Relaxed surfaces of FeRhS4 (P21/c)

Miller indices refer to the conventional cell with roughly a = 5.6 Å, b = 5.6 Å, c = 5.6 Å, beta = 90.3°. A slab's termination, or an adsorbate's site, needn't be the most stable one. Unless it was free, the lattice is the bulk crystal's, which may come from another functional.

A (100) slab (4 Fe, 4 Rh and 16 S atoms, net moment 3.6 μB), relaxed in r2SCAN with the first 12 atoms held:
24
Lattice="5.5611 0 0 0 5.561 0 0 0 23.9607" pbc="T T F"
S 0.544 0.599 9.833
S 3.325 2.181 9.833
Rh 2.723 0 10.53
Rh 5.504 2.78 10.53
S 2.122 3.38 11.227
S 4.903 4.962 11.227
S 2.033 0.672 12.734
S 4.814 2.109 12.734
Fe 5.485 0 13.312
Fe 2.704 2.78 13.312
S 0.595 3.452 13.89
S 3.376 4.889 13.89
S 2.035 0.685 7.145
S 4.815 2.096 7.145
Fe 5.553 0.056 7.863
Fe 2.772 2.724 7.863
S 0.615 3.435 8.193
S 3.395 4.907 8.193
S 0.463 0.586 15.531
S 3.243 2.194 15.531
Rh 5.444 2.818 16.074
Rh 2.663 5.523 16.074
S 2.026 3.379 16.807
S 4.806 4.962 16.807

A (010) slab (4 Fe, 4 Rh and 16 S atoms, net moment 3.9 μB), relaxed in r2SCAN:
24
Lattice="5.5611 0 0 -0.038 5.5636 0 0 0 24.025" pbc="T T F"
S 0.673 0.628 7.19
S 2.147 3.51 7.184
Rh 0.012 2.776 7.87
Fe 2.674 5.546 7.955
S 3.335 2.117 8.312
S 4.864 4.997 8.394
S 0.59 2.083 10.036
S 2.081 4.974 9.968
Rh 2.763 2.768 10.628
Fe -0.013 5.554 10.648
S 4.965 3.444 11.207
S 3.449 0.547 11.29
S 0.669 0.547 12.735
S 2.184 3.444 12.818
Rh -0.018 2.768 13.397
Fe 2.768 5.554 13.377
S 3.371 2.083 13.989
S 4.861 4.974 14.057
S 2.083 4.997 15.631
S 0.554 2.117 15.713
Fe 5.454 5.546 16.07
Rh 2.793 2.776 16.155
S 3.454 0.628 16.835
S 4.928 3.51 16.841

A (001) slab (4 Fe, 4 Rh and 16 S atoms, net moment 3.9 μB), relaxed in r2SCAN:
24
Lattice="5.561 0 0 0 5.5637 0 0 0 24.0321" pbc="T T F"
S 4.848 0.615 7.195
S 2.139 2.104 7.186
Rh 5.56 2.763 7.876
Fe 2.809 0.078 7.956
S 3.357 3.475 8.315
S 0.651 5.022 8.402
S 3.447 0.616 9.967
S 0.617 2.126 10.042
Fe 0.007 0.053 10.648
Rh 2.799 2.811 10.634
S 4.992 3.501 11.2
S 2.14 5.044 11.303
S 4.921 0.615 12.729
S 2.212 2.158 12.832
Fe 2.787 0.042 13.384
Rh 0.018 2.848 13.398
S 3.397 3.533 13.99
S 0.667 5.042 14.065
S 3.432 0.637 15.631
S 0.577 2.184 15.717
Fe 0.029 0.017 16.076
Rh 2.78 2.895 16.156
S 4.919 3.554 16.846
S 2.067 5.044 16.837

A (10-1) slab (6 Fe, 6 Rh and 24 S atoms, net moment 2.2 μB), relaxed in r2SCAN:
36
Lattice="5.561 0 0 0 7.8395 0 0 0 26.3177" pbc="T T F"
S 0.291 5.957 7.218
S 2.12 0.827 8.192
S 3.351 6.978 8.273
Rh 0.087 4.049 8.386
Fe 5.543 7.764 8.357
S 2.301 3.994 8.99
S 4.944 1.955 9.185
Rh 2.778 1.976 10.187
S 0.696 6.73 10.223
S 4.91 5.003 10.319
Fe 2.806 5.881 10.28
S 0.595 2.034 11.078
S 3.4 7.77 11.254
S 2.151 4.776 12.1
Rh 0.029 0.005 12.193
S 3.459 3.049 12.226
Fe 0.017 3.909 12.195
S 2.226 0.079 13.071
S 5.007 5.805 13.247
Fe 2.798 1.975 14.123
S 0.679 2.835 14.092
Rh 2.81 5.88 14.125
S 4.931 1.108 14.218
S 0.62 5.954 15.063
S 3.376 3.85 15.24
Fe 0.025 0.004 16.038
S 2.129 0.881 15.999
Rh 5.559 3.908 16.131
S 3.477 6.994 16.095
S 2.163 3.929 17.133
S 5.082 1.891 17.328
Rh 2.868 1.836 17.931
Fe 2.763 5.96 17.961
S 0.57 6.746 18.045
S 4.901 5.057 18.126
S 3.072 7.766 19.099
